Relaxed structures from a DFT study of these cases:
- a 2-atom Co cluster on Si(100)-(2×1), with one NH2 and one H on each dimer, and every NH2 on the same side of the row
- a single Co adatom on Si(100)-(2×1), with one NH2 and one H on each dimer, and every NH2 on the same side of the row
- a 3-atom Co cluster on Si(100)-(2×1), with one NH2 and one H on each dimer, and every NH2 on the same side of the row

They can include metastable forms and reference structures, such as a clean host or a free molecule. Learned potentials proposed many of the starting structures, and made any amorphous part.

A clean slab (H28N4Si56), relaxed in r2SCAN+rVV10 with the first 32 atoms held:
88
Lattice="10.8715 0 0 0 10.8715 0 0 0 29.7" pbc="T T F"
H 0.806 0.806 2.006
H 6.239 0.804 2
H 1.912 1.912 2.006
H 7.35 1.914 2
H 3.524 3.524 2.006
H 8.957 3.522 2
H 4.63 4.63 2.006
H 10.068 4.632 2
H 0.804 6.239 2
H 6.242 6.242 2.006
H 7.348 7.348 2.006
H 1.914 7.35 2
H 3.522 8.957 2
H 8.959 8.959 2.006
H 4.632 10.068 2
H 10.066 10.066 2.006
Si 0 0 2.928
Si 5.436 0 2.928
Si 2.718 2.718 2.928
Si 8.154 2.718 2.928
Si 0 5.436 2.928
Si 5.436 5.436 2.928
Si 2.718 8.154 2.928
Si 8.154 8.154 2.928
Si 4.077 1.359 4.287
Si 9.513 1.359 4.287
Si 1.359 4.077 4.287
Si 6.795 4.077 4.287
Si 4.077 6.795 4.287
Si 9.513 6.795 4.287
Si 1.359 9.513 4.287
Si 6.795 9.513 4.287
Si 8.131 0.023 5.644
Si 5.458 2.695 5.643
Si 10.849 2.741 5.644
Si 8.176 5.413 5.643
Si 2.695 5.459 5.644
Si 0.022 8.131 5.643
Si 5.413 8.177 5.644
Si 2.74 10.849 5.643
Si 1.359 1.359 6.919
Si 4.077 4.077 6.919
Si 6.795 6.795 6.919
Si 9.513 9.513 6.919
Si 6.794 1.359 7.082
Si 9.512 4.077 7.082
Si 1.358 6.795 7.082
Si 4.076 9.512 7.082
Si 2.722 2.715 8.237
Si 5.44 5.433 8.237
Si 8.158 8.15 8.237
Si 0.004 10.868 8.237
Si 8.159 2.711 8.48
Si 0.006 5.429 8.48
Si 2.724 8.147 8.48
Si 5.441 10.865 8.48
Si 9.605 1.294 9.728
Si 4.008 1.427 9.724
Si 1.452 4.012 9.728
Si 6.726 4.144 9.724
Si 4.169 6.73 9.728
Si 9.444 6.862 9.724
Si 6.887 9.448 9.728
Si 1.29 9.58 9.724
Si 2.209 0.506 10.937
Si 4.927 3.224 10.937
Si 7.645 5.941 10.937
Si 10.363 8.659 10.937
Si 0.523 2.236 10.97
Si 3.241 4.954 10.97
Si 5.958 7.672 10.97
Si 8.676 10.39 10.97
H 2.589 0.128 12.337
H 5.307 2.845 12.337
H 8.025 5.563 12.337
H 10.743 8.281 12.337
N 8.369 0.011 12.614
N 0.215 2.728 12.614
N 2.933 5.446 12.614
N 5.651 8.164 12.614
H 7.863 0.879 12.733
H 10.581 3.597 12.733
H 2.427 6.315 12.733
H 5.145 9.033 12.733
H 10.678 2.025 13.217
H 2.524 4.743 13.217
H 5.242 7.461 13.217
H 7.96 10.179 13.217

A slab (CoH28N4Si56, net moment 1 μB), relaxed in r2SCAN+rVV10 with the first 32 atoms held:
89
Lattice="10.8715 0 0 0 10.8715 0 0 0 29.7" pbc="T T F"
H 0.806 0.806 2.006
H 6.239 0.804 2
H 1.912 1.912 2.006
H 7.35 1.914 2
H 3.524 3.524 2.006
H 8.957 3.522 2
H 4.63 4.63 2.006
H 10.068 4.632 2
H 0.804 6.239 2
H 6.242 6.242 2.006
H 7.348 7.348 2.006
H 1.914 7.35 2
H 3.522 8.957 2
H 8.959 8.959 2.006
H 4.632 10.068 2
H 10.066 10.066 2.006
Si 0 0 2.928
Si 5.436 0 2.928
Si 2.718 2.718 2.928
Si 8.154 2.718 2.928
Si 0 5.436 2.928
Si 5.436 5.436 2.928
Si 2.718 8.154 2.928
Si 8.154 8.154 2.928
Si 4.077 1.359 4.287
Si 9.513 1.359 4.287
Si 1.359 4.077 4.287
Si 6.795 4.077 4.287
Si 4.077 6.795 4.287
Si 9.513 6.795 4.287
Si 1.359 9.513 4.287
Si 6.795 9.513 4.287
Si 8.141 0.022 5.643
Si 5.464 2.698 5.644
Si 10.853 2.739 5.65
Si 8.161 5.42 5.638
Si 2.699 5.453 5.649
Si 0.018 8.143 5.639
Si 5.413 8.169 5.645
Si 2.74 10.843 5.642
Si 1.375 1.36 6.921
Si 4.074 4.06 6.927
Si 6.782 6.787 6.937
Si 9.52 9.521 6.933
Si 6.822 1.371 7.077
Si 9.485 4.077 7.068
Si 1.365 6.82 7.068
Si 4.065 9.492 7.082
Si 0.023 0.01 8.243
Si 2.731 2.699 8.237
Si 8.147 8.16 8.237
Si 5.42 5.415 8.252
Si 10.785 5.525 8.424
Si 5.483 10.833 8.43
Si 8.164 2.725 8.513
Si 2.716 8.139 8.515
Si 1.318 4.115 9.579
Si 9.657 1.321 9.741
Si 6.886 9.444 9.731
Si 1.308 9.623 9.748
Si 4.133 1.314 9.764
Si 6.682 4.13 9.754
Si 4.134 6.673 9.759
Si 9.405 6.906 9.76
Co 2.662 2.78 10.511
Si 2.306 0.468 11.035
Si 7.614 5.938 10.959
Si 5.932 7.665 10.973
Si 10.365 8.703 10.96
Si 8.672 10.424 10.967
Si 0.532 2.228 11.082
Si 4.955 3.157 11.054
Si 3.19 4.924 11.07
H 5.448 2.821 12.426
H 7.997 5.576 12.358
H 10.734 8.316 12.359
H 2.644 10.849 12.408
N 8.31 0.095 12.592
H 7.611 0.828 12.64
N 10.696 2.597 12.61
N 2.811 5.605 12.613
N 5.635 8.186 12.61
H 2.614 6.593 12.679
H 5.091 9.031 12.724
H 9.941 1.995 12.92
H 8.038 10.235 13.239
H 2.255 5.08 13.272
H 5.303 7.482 13.258
H 0.424 2.846 13.383

A clean slab (H28N4Si56), relaxed in PBEsol with the first 32 atoms held:
88
Lattice="10.8715 0 0 0 10.8715 0 0 0 29.7" pbc="T T F"
H 0.806 0.806 2.006
H 6.239 0.804 2
H 1.912 1.912 2.006
H 7.35 1.914 2
H 3.524 3.524 2.006
H 8.957 3.522 2
H 4.63 4.63 2.006
H 10.068 4.632 2
H 0.804 6.239 2
H 6.242 6.242 2.006
H 7.348 7.348 2.006
H 1.914 7.35 2
H 3.522 8.957 2
H 8.959 8.959 2.006
H 4.632 10.068 2
H 10.066 10.066 2.006
Si 0 0 2.928
Si 5.436 0 2.928
Si 2.718 2.718 2.928
Si 8.154 2.718 2.928
Si 0 5.436 2.928
Si 5.436 5.436 2.928
Si 2.718 8.154 2.928
Si 8.154 8.154 2.928
Si 4.077 1.359 4.287
Si 9.513 1.359 4.287
Si 1.359 4.077 4.287
Si 6.795 4.077 4.287
Si 4.077 6.795 4.287
Si 9.513 6.795 4.287
Si 1.359 9.513 4.287
Si 6.795 9.513 4.287
Si 8.129 0.025 5.639
Si 5.459 2.694 5.64
Si 10.847 2.743 5.639
Si 8.177 5.412 5.64
Si 2.693 5.46 5.639
Si 0.023 8.13 5.64
Si 5.411 8.178 5.639
Si 2.741 10.848 5.64
Si 1.358 1.36 6.911
Si 4.076 4.078 6.911
Si 6.794 6.795 6.911
Si 9.512 9.513 6.911
Si 6.794 1.359 7.076
Si 9.512 4.077 7.076
Si 1.359 6.795 7.076
Si 4.076 9.512 7.076
Si 2.722 2.714 8.228
Si 5.44 5.432 8.228
Si 8.158 8.15 8.228
Si 0.004 10.868 8.228
Si 8.162 2.709 8.47
Si 0.008 5.427 8.47
Si 2.726 8.145 8.47
Si 5.444 10.863 8.47
Si 9.61 1.298 9.718
Si 4.011 1.426 9.707
Si 1.456 4.016 9.718
Si 6.729 4.144 9.707
Si 4.174 6.734 9.718
Si 9.447 6.862 9.707
Si 6.892 9.451 9.718
Si 1.293 9.58 9.707
Si 2.209 0.509 10.912
Si 4.927 3.227 10.912
Si 7.645 5.945 10.912
Si 10.363 8.663 10.912
Si 0.531 2.236 10.954
Si 3.249 4.954 10.954
Si 5.967 7.671 10.954
Si 8.685 10.389 10.954
H 2.589 0.13 12.323
H 5.307 2.848 12.323
H 8.025 5.566 12.323
H 10.742 8.284 12.323
N 0.232 2.715 12.61
N 2.95 5.433 12.61
N 5.668 8.151 12.61
N 8.386 10.869 12.61
H 7.867 0.869 12.731
H 10.585 3.587 12.731
H 2.431 6.305 12.731
H 5.149 9.023 12.731
H 10.687 1.996 13.206
H 2.534 4.713 13.206
H 5.252 7.431 13.206
H 7.969 10.149 13.206

A slab (CoH28N4Si56), relaxed in PBEsol with the first 32 atoms held:
89
Lattice="10.8715 0 0 0 10.8715 0 0 0 29.7" pbc="T T F"
H 0.806 0.806 2.006
H 6.239 0.804 2
H 1.912 1.912 2.006
H 7.35 1.914 2
H 3.524 3.524 2.006
H 8.957 3.522 2
H 4.63 4.63 2.006
H 10.068 4.632 2
H 0.804 6.239 2
H 6.242 6.242 2.006
H 7.348 7.348 2.006
H 1.914 7.35 2
H 3.522 8.957 2
H 8.959 8.959 2.006
H 4.632 10.068 2
H 10.066 10.066 2.006
Si 0 0 2.928
Si 5.436 0 2.928
Si 2.718 2.718 2.928
Si 8.154 2.718 2.928
Si 0 5.436 2.928
Si 5.436 5.436 2.928
Si 2.718 8.154 2.928
Si 8.154 8.154 2.928
Si 4.077 1.359 4.287
Si 9.513 1.359 4.287
Si 1.359 4.077 4.287
Si 6.795 4.077 4.287
Si 4.077 6.795 4.287
Si 9.513 6.795 4.287
Si 1.359 9.513 4.287
Si 6.795 9.513 4.287
Si 8.14 0.022 5.638
Si 5.463 2.697 5.641
Si 10.852 2.741 5.648
Si 8.162 5.422 5.637
Si 2.698 5.454 5.646
Si 0.02 8.14 5.636
Si 5.413 8.17 5.642
Si 2.743 10.842 5.639
Si 1.38 1.365 6.912
Si 4.069 4.059 6.92
Si 6.781 6.788 6.934
Si 9.519 9.519 6.926
Si 6.825 1.372 7.068
Si 9.487 4.08 7.063
Si 1.365 6.818 7.065
Si 4.065 9.486 7.075
Si 0.03 0.009 8.223
Si 2.737 2.694 8.237
Si 5.418 5.412 8.242
Si 8.148 8.162 8.234
Si 10.788 5.523 8.429
Si 5.493 10.823 8.418
Si 8.163 2.73 8.501
Si 2.715 8.137 8.51
Si 1.318 4.106 9.578
Si 4.144 1.308 9.734
Si 9.675 1.338 9.705
Si 6.674 4.123 9.742
Si 4.123 6.66 9.745
Si 6.89 9.446 9.732
Si 1.319 9.635 9.731
Si 9.405 6.909 9.755
Co 2.679 2.76 10.511
Si 7.606 5.935 10.941
Si 10.37 8.718 10.939
Si 8.694 10.441 10.946
Si 2.315 0.483 11.02
Si 4.946 3.146 11.042
Si 5.931 7.654 10.963
Si 0.544 2.221 11.073
Si 3.197 4.902 11.069
H 5.467 2.802 12.414
H 7.989 5.57 12.353
H 10.739 8.335 12.352
H 2.655 10.835 12.395
N 8.362 0.148 12.574
H 7.624 0.856 12.618
N 10.67 2.52 12.603
N 2.862 5.575 12.634
N 5.626 8.158 12.608
H 2.592 6.556 12.696
H 5.067 9.005 12.726
H 9.918 1.867 12.86
H 5.287 7.433 13.245
H 2.353 5.011 13.313
H 8.143 10.29 13.258
H 0.392 2.729 13.405

A clean slab (H28N4Si56), relaxed in rev-vdW-DF2 with the first 32 atoms held:
88
Lattice="10.8715 0 0 0 10.8715 0 0 0 29.7" pbc="T T F"
H 0.806 0.806 2.006
H 6.239 0.804 2
H 1.912 1.912 2.006
H 7.35 1.914 2
H 3.524 3.524 2.006
H 8.957 3.522 2
H 4.63 4.63 2.006
H 10.068 4.632 2
H 0.804 6.239 2
H 6.242 6.242 2.006
H 7.348 7.348 2.006
H 1.914 7.35 2
H 3.522 8.957 2
H 8.959 8.959 2.006
H 4.632 10.068 2
H 10.066 10.066 2.006
Si 0 0 2.928
Si 5.436 0 2.928
Si 2.718 2.718 2.928
Si 8.154 2.718 2.928
Si 0 5.436 2.928
Si 5.436 5.436 2.928
Si 2.718 8.154 2.928
Si 8.154 8.154 2.928
Si 4.077 1.359 4.287
Si 9.513 1.359 4.287
Si 1.359 4.077 4.287
Si 6.795 4.077 4.287
Si 4.077 6.795 4.287
Si 9.513 6.795 4.287
Si 1.359 9.513 4.287
Si 6.795 9.513 4.287
Si 8.131 0.023 5.654
Si 5.457 2.696 5.653
Si 10.849 2.741 5.654
Si 8.175 5.414 5.653
Si 2.695 5.459 5.654
Si 0.022 8.132 5.653
Si 5.413 8.177 5.654
Si 2.74 10.85 5.653
Si 1.359 1.36 6.939
Si 4.077 4.077 6.939
Si 6.795 6.795 6.939
Si 9.513 9.513 6.939
Si 6.794 1.36 7.098
Si 9.511 4.077 7.098
Si 1.358 6.795 7.098
Si 4.076 9.513 7.098
Si 2.722 2.715 8.266
Si 5.44 5.433 8.266
Si 8.158 8.151 8.266
Si 0.004 10.869 8.266
Si 8.159 2.712 8.505
Si 0.005 5.43 8.505
Si 2.723 8.148 8.505
Si 5.441 10.866 8.505
Si 9.605 1.299 9.764
Si 4.01 1.427 9.761
Si 1.452 4.017 9.764
Si 6.728 4.145 9.761
Si 4.169 6.734 9.764
Si 9.446 6.863 9.761
Si 6.887 9.452 9.764
Si 1.292 9.581 9.761
Si 2.213 0.505 10.985
Si 0.522 2.242 11.013
Si 4.931 3.223 10.985
Si 3.24 4.96 11.013
Si 7.649 5.941 10.985
Si 5.958 7.678 11.013
Si 10.367 8.659 10.985
Si 8.675 10.396 11.013
H 2.602 0.117 12.39
H 5.319 2.835 12.39
H 8.037 5.553 12.39
H 10.755 8.271 12.39
N 8.365 0.028 12.666
N 0.211 2.746 12.666
N 2.929 5.464 12.666
N 5.647 8.182 12.666
H 7.855 0.906 12.78
H 10.573 3.624 12.78
H 2.419 6.342 12.78
H 5.137 9.06 12.78
H 10.667 2.04 13.277
H 2.513 4.758 13.277
H 5.231 7.475 13.277
H 7.949 10.193 13.277

A slab (Co2H28N4Si56, net moment 2 μB), relaxed in r2SCAN+rVV10 with the first 32 atoms held:
90
Lattice="10.8715 0 0 0 10.8715 0 0 0 29.7" pbc="T T F"
H 0.806 0.806 2.006
H 6.239 0.804 2
H 1.912 1.912 2.006
H 7.35 1.914 2
H 3.524 3.524 2.006
H 8.957 3.522 2
H 4.63 4.63 2.006
H 10.068 4.632 2
H 0.804 6.239 2
H 6.242 6.242 2.006
H 7.348 7.348 2.006
H 1.914 7.35 2
H 3.522 8.957 2
H 8.959 8.959 2.006
H 4.632 10.068 2
H 10.066 10.066 2.006
Si 0 0 2.928
Si 5.436 0 2.928
Si 2.718 2.718 2.928
Si 8.154 2.718 2.928
Si 0 5.436 2.928
Si 5.436 5.436 2.928
Si 2.718 8.154 2.928
Si 8.154 8.154 2.928
Si 4.077 1.359 4.287
Si 9.513 1.359 4.287
Si 1.359 4.077 4.287
Si 6.795 4.077 4.287
Si 4.077 6.795 4.287
Si 9.513 6.795 4.287
Si 1.359 9.513 4.287
Si 6.795 9.513 4.287
Si 8.138 0.016 5.649
Si 5.441 2.697 5.633
Si 10.856 2.734 5.649
Si 2.694 5.448 5.642
Si 8.176 5.43 5.632
Si 5.424 8.177 5.641
Si 0.017 8.132 5.65
Si 2.739 10.856 5.651
Si 1.344 1.341 6.95
Si 4.064 4.063 6.931
Si 6.807 6.805 6.928
Si 9.531 9.526 6.947
Si 6.765 1.351 7.055
Si 9.525 4.109 7.053
Si 1.344 6.766 7.075
Si 4.106 9.526 7.074
Si 5.438 5.432 8.219
Si 2.708 2.698 8.262
Si 8.178 8.158 8.256
Si 0 10.869 8.289
Si 8.082 2.796 8.371
Si 2.77 8.101 8.406
Si 5.451 0.004 8.514
Si -0.001 5.419 8.519
Si 9.406 1.463 9.692
Si 6.712 4.168 9.718
Si 4.176 6.716 9.701
Si 3.975 1.408 9.761
Si 1.435 3.969 9.777
Si 9.462 6.895 9.762
Si 1.469 9.409 9.804
Si 6.915 9.447 9.761
Co 10.87 0.009 10.496
Si 4.931 3.216 10.934
Si 7.648 5.952 10.945
Si 2.271 0.382 11.042
Si 0.51 2.172 11.016
Si 3.25 4.947 10.962
Si 5.944 7.666 10.968
Si 10.501 8.595 11.036
Si 8.708 10.344 11.02
Co 9.296 1.552 11.923
H 5.324 2.862 12.339
H 8.008 5.547 12.344
H 2.765 0.102 12.432
H 10.782 8.105 12.427
N 3.001 5.487 12.61
N 5.546 8.149 12.602
N 8.211 0.01 12.693
N 10.814 2.683 12.683
H 2.385 6.281 12.735
H 4.924 8.948 12.655
H 10.682 3.677 12.841
H 7.213 0.087 12.861
H 5.139 7.406 13.16
H 2.787 4.783 13.303
H 0.444 2.287 13.469
H 8.619 10.351 13.454

A slab (Co2H28N4Si56, net moment 2 μB), relaxed in PBEsol with the first 32 atoms held:
90
Lattice="10.8715 0 0 0 10.8715 0 0 0 29.7" pbc="T T F"
H 0.806 0.806 2.006
H 6.239 0.804 2
H 1.912 1.912 2.006
H 7.35 1.914 2
H 3.524 3.524 2.006
H 8.957 3.522 2
H 4.63 4.63 2.006
H 10.068 4.632 2
H 0.804 6.239 2
H 6.242 6.242 2.006
H 7.348 7.348 2.006
H 1.914 7.35 2
H 3.522 8.957 2
H 8.959 8.959 2.006
H 4.632 10.068 2
H 10.066 10.066 2.006
Si 0 0 2.928
Si 5.436 0 2.928
Si 2.718 2.718 2.928
Si 8.154 2.718 2.928
Si 0 5.436 2.928
Si 5.436 5.436 2.928
Si 2.718 8.154 2.928
Si 8.154 8.154 2.928
Si 4.077 1.359 4.287
Si 9.513 1.359 4.287
Si 1.359 4.077 4.287
Si 6.795 4.077 4.287
Si 4.077 6.795 4.287
Si 9.513 6.795 4.287
Si 1.359 9.513 4.287
Si 6.795 9.513 4.287
Si 8.139 0.018 5.646
Si 5.443 2.697 5.63
Si 10.857 2.735 5.645
Si 8.178 5.429 5.63
Si 2.693 5.451 5.638
Si 0.016 8.133 5.646
Si 5.423 8.179 5.637
Si 2.74 10.858 5.647
Si 1.343 1.342 6.941
Si 4.063 4.063 6.923
Si 6.809 6.809 6.923
Si 9.533 9.529 6.941
Si 6.768 1.353 7.049
Si 9.526 4.108 7.048
Si 1.339 6.768 7.067
Si 4.107 9.532 7.066
Si 5.44 5.433 8.206
Si 8.18 8.164 8.25
Si 10.865 0.01 8.279
Si 2.707 2.7 8.252
Si 8.081 2.8 8.367
Si 2.772 8.103 8.388
Si 5.452 0.011 8.504
Si 10.87 5.421 8.507
Si 3.974 1.41 9.746
Si 9.413 1.466 9.689
Si 6.712 4.175 9.71
Si 4.178 6.722 9.679
Si 9.466 6.898 9.748
Si 6.918 9.463 9.749
Si 1.428 3.971 9.761
Si 1.468 9.419 9.775
Co 0.009 0.009 10.5
Si 4.924 3.225 10.911
Si 3.254 4.953 10.941
Si 7.644 5.967 10.923
Si 5.946 7.674 10.949
Si 2.281 0.393 11.037
Si 0.545 2.166 11.013
Si 10.502 8.591 11.028
Si 8.729 10.316 11.013
Co 9.353 1.507 11.919
H 5.31 2.873 12.331
H 7.999 5.563 12.336
H 2.784 0.098 12.432
H 10.793 8.096 12.426
N 10.766 2.706 12.642
N 3.028 5.499 12.596
N 5.526 8.13 12.59
H 4.908 8.945 12.642
N 8.215 0.055 12.657
H 10.584 3.71 12.741
H 2.385 6.283 12.728
H 7.207 0.173 12.806
H 5.08 7.369 13.113
H 2.855 4.789 13.308
H 0.382 2.365 13.474
H 8.607 10.418 13.453

A slab (Co2H28N4Si56, net moment 2 μB), relaxed in rev-vdW-DF2 with the first 32 atoms held:
90
Lattice="10.8715 0 0 0 10.8715 0 0 0 29.7" pbc="T T F"
H 0.806 0.806 2.006
H 6.239 0.804 2
H 1.912 1.912 2.006
H 7.35 1.914 2
H 3.524 3.524 2.006
H 8.957 3.522 2
H 4.63 4.63 2.006
H 10.068 4.632 2
H 0.804 6.239 2
H 6.242 6.242 2.006
H 7.348 7.348 2.006
H 1.914 7.35 2
H 3.522 8.957 2
H 8.959 8.959 2.006
H 4.632 10.068 2
H 10.066 10.066 2.006
Si 0 0 2.928
Si 5.436 0 2.928
Si 2.718 2.718 2.928
Si 8.154 2.718 2.928
Si 0 5.436 2.928
Si 5.436 5.436 2.928
Si 2.718 8.154 2.928
Si 8.154 8.154 2.928
Si 4.077 1.359 4.287
Si 9.513 1.359 4.287
Si 1.359 4.077 4.287
Si 6.795 4.077 4.287
Si 4.077 6.795 4.287
Si 9.513 6.795 4.287
Si 1.359 9.513 4.287
Si 6.795 9.513 4.287
Si 5.442 2.698 5.643
Si 8.175 5.429 5.643
Si 8.141 0.014 5.66
Si 10.858 2.731 5.659
Si 2.695 5.449 5.652
Si 0.014 8.136 5.66
Si 5.424 8.177 5.65
Si 2.736 10.859 5.661
Si 4.065 4.064 6.949
Si 6.806 6.804 6.948
Si 1.341 1.338 6.974
Si 9.536 9.531 6.973
Si 6.77 1.353 7.07
Si 9.524 4.104 7.07
Si 1.341 6.769 7.089
Si 4.102 9.528 7.088
Si 5.436 5.434 8.249
Si 10.861 0.011 8.33
Si 2.709 2.697 8.286
Si 8.18 8.157 8.281
Si 8.082 2.796 8.405
Si 2.766 8.104 8.43
Si 5.45 0.008 8.53
Si 10.867 5.42 8.536
Si 4.172 6.722 9.736
Si 3.98 1.408 9.793
Si 9.397 1.478 9.769
Si 1.428 3.972 9.799
Si 6.71 4.171 9.758
Si 9.463 6.891 9.796
Si 1.463 9.414 9.837
Si 6.912 9.456 9.782
Co 10.867 0.013 10.569
Si 4.93 3.216 10.981
Si 3.242 4.95 11.004
Si 7.648 5.956 10.992
Si 5.943 7.677 11.008
Si 2.295 0.385 11.101
Si 0.544 2.175 11.07
Si 10.495 8.577 11.098
Si 8.706 10.32 11.069
Co 9.327 1.531 12.028
H 5.326 2.853 12.394
H 8.016 5.546 12.399
H 2.802 0.088 12.493
H 10.792 8.075 12.491
N 8.13 0.062 12.699
N 10.785 2.745 12.704
N 2.99 5.5 12.66
N 5.541 8.172 12.651
H 4.918 8.982 12.703
H 7.12 0.21 12.791
H 10.607 3.75 12.801
H 2.361 6.296 12.786
H 5.127 7.426 13.216
H 2.788 4.793 13.367
H 0.406 2.406 13.534
H 8.453 10.404 13.513

A slab (Co3H28N4Si56, net moment 3 μB), relaxed in r2SCAN+rVV10 with the first 32 atoms held:
91
Lattice="10.8715 0 0 0 10.8715 0 0 0 29.7" pbc="T T F"
H 0.806 0.806 2.006
H 6.239 0.804 2
H 1.912 1.912 2.006
H 7.35 1.914 2
H 3.524 3.524 2.006
H 8.957 3.522 2
H 4.63 4.63 2.006
H 10.068 4.632 2
H 0.804 6.239 2
H 6.242 6.242 2.006
H 7.348 7.348 2.006
H 1.914 7.35 2
H 3.522 8.957 2
H 8.959 8.959 2.006
H 4.632 10.068 2
H 10.066 10.066 2.006
Si 0 0 2.928
Si 5.436 0 2.928
Si 2.718 2.718 2.928
Si 8.154 2.718 2.928
Si 0 5.436 2.928
Si 5.436 5.436 2.928
Si 2.718 8.154 2.928
Si 8.154 8.154 2.928
Si 4.077 1.359 4.287
Si 9.513 1.359 4.287
Si 1.359 4.077 4.287
Si 6.795 4.077 4.287
Si 4.077 6.795 4.287
Si 9.513 6.795 4.287
Si 1.359 9.513 4.287
Si 6.795 9.513 4.287
Si 5.466 2.698 5.647
Si 8.159 5.415 5.625
Si 2.701 5.451 5.642
Si 0.008 8.167 5.65
Si 5.418 8.16 5.641
Si 2.74 10.834 5.639
Si 8.137 0.027 5.653
Si 10.864 2.73 5.652
Si 1.39 1.351 6.932
Si 4.078 4.066 6.933
Si 6.799 6.791 6.93
Si 9.472 4.063 7.045
Si 1.37 6.833 7.04
Si 9.519 9.541 6.965
Si 6.814 1.371 7.095
Si 4.07 9.478 7.07
Si 2.793 2.647 8.249
Si 5.437 5.427 8.245
Si 0.021 0.038 8.285
Si 10.722 5.561 8.344
Si 8.132 8.173 8.252
Si 5.471 10.816 8.437
Si 8.166 2.727 8.53
Si 2.712 8.192 8.534
Co 1.933 6.073 9.346
Si 1.117 3.896 9.381
Si 9.622 1.31 9.805
Si 6.675 4.135 9.758
Si 4.17 6.699 9.762
Si 9.384 6.889 9.757
Si 6.858 9.426 9.758
Si 1.303 9.648 9.793
Si 4.169 1.236 9.862
Co 2.662 2.715 10.484
Si 4.953 3.132 11.025
Si 3.187 4.879 10.997
Si 7.601 5.938 10.972
Si 5.903 7.652 11.023
Si 10.366 8.67 10.954
Si 8.657 10.377 10.988
Si 2.297 0.469 11.103
Si 0.525 2.239 11.072
Co 1.004 4.539 11.519
H 5.424 2.897 12.43
H 8.008 5.566 12.37
H 10.711 8.278 12.362
H 2.622 10.835 12.477
N 10.84 3.079 12.583
N 2.552 5.384 12.617
N 8.341 10.826 12.649
H 9.835 3.104 12.729
N 5.404 8.005 12.66
H 7.507 0.496 12.83
H 2.593 6.377 12.819
H 4.795 8.807 12.773
H 8.431 10.102 13.348
H 0.407 2.773 13.444
H 2.888 4.872 13.424
H 6.133 8.046 13.358

A slab (Co3H28N4Si56, net moment 1 μB), relaxed in PBEsol with the first 32 atoms held:
91
Lattice="10.8715 0 0 0 10.8715 0 0 0 29.7" pbc="T T F"
H 0.806 0.806 2.006
H 6.239 0.804 2
H 1.912 1.912 2.006
H 7.35 1.914 2
H 3.524 3.524 2.006
H 8.957 3.522 2
H 4.63 4.63 2.006
H 10.068 4.632 2
H 0.804 6.239 2
H 6.242 6.242 2.006
H 7.348 7.348 2.006
H 1.914 7.35 2
H 3.522 8.957 2
H 8.959 8.959 2.006
H 4.632 10.068 2
H 10.066 10.066 2.006
Si 0 0 2.928
Si 5.436 0 2.928
Si 2.718 2.718 2.928
Si 8.154 2.718 2.928
Si 0 5.436 2.928
Si 5.436 5.436 2.928
Si 2.718 8.154 2.928
Si 8.154 8.154 2.928
Si 4.077 1.359 4.287
Si 9.513 1.359 4.287
Si 1.359 4.077 4.287
Si 6.795 4.077 4.287
Si 4.077 6.795 4.287
Si 9.513 6.795 4.287
Si 1.359 9.513 4.287
Si 6.795 9.513 4.287
Si 5.471 2.704 5.62
Si 8.168 5.422 5.638
Si 2.677 5.465 5.642
Si 0.008 8.148 5.648
Si 5.425 8.159 5.648
Si 2.74 10.831 5.611
Si 8.125 0.029 5.663
Si 10.848 2.76 5.662
Si 1.365 1.328 6.88
Si 4.084 4.061 6.892
Si 6.795 6.781 6.951
Si 4.082 9.517 7.05
Si 9.494 9.501 6.951
Si 6.789 1.398 7.087
Si 9.494 4.118 7.1
Si 1.32 6.81 7.053
Si 10.854 0.031 8.227
Si 2.951 2.444 8.154
Si 5.395 5.436 8.248
Si 8.133 8.149 8.294
Si 2.654 8.293 8.444
Si 5.45 10.858 8.446
Si 8.101 2.788 8.507
Si 10.657 5.559 8.575
Si 1.645 4.175 8.903
Co 1.795 6.379 9.254
Si 9.588 1.361 9.677
Si 4.079 6.75 9.675
Si 6.607 4.169 9.793
Si 6.85 9.46 9.751
Si 1.268 9.716 9.78
Si 9.317 6.916 9.935
Si 4.213 1.22 10.03
Co 2.647 2.823 10.366
Si 0.496 2.445 10.786
Co 0.713 4.741 10.822
Si 3.02 5.008 10.864
Si 7.455 5.997 11.042
Si 5.779 7.716 10.995
Si 10.341 8.763 10.987
Si 8.649 10.47 10.968
Si 2.209 0.591 11.095
Si 4.857 3.21 11.079
H 9.608 3.491 12.121
N 10.633 3.485 12.066
N 1.97 5.545 12.235
H 1.95 6.551 12.432
H 10.728 8.444 12.416
H 2.429 0.134 12.516
H 5.3 3.011 12.508
H 7.791 5.608 12.465
N 8.316 0.128 12.602
N 5.225 8.101 12.609
H 7.48 0.698 12.742
H 4.608 8.913 12.686
H 0.15 3.483 13.013
H 2.034 5.027 13.118
H 5.933 8.144 13.342
H 8.386 10.302 13.342
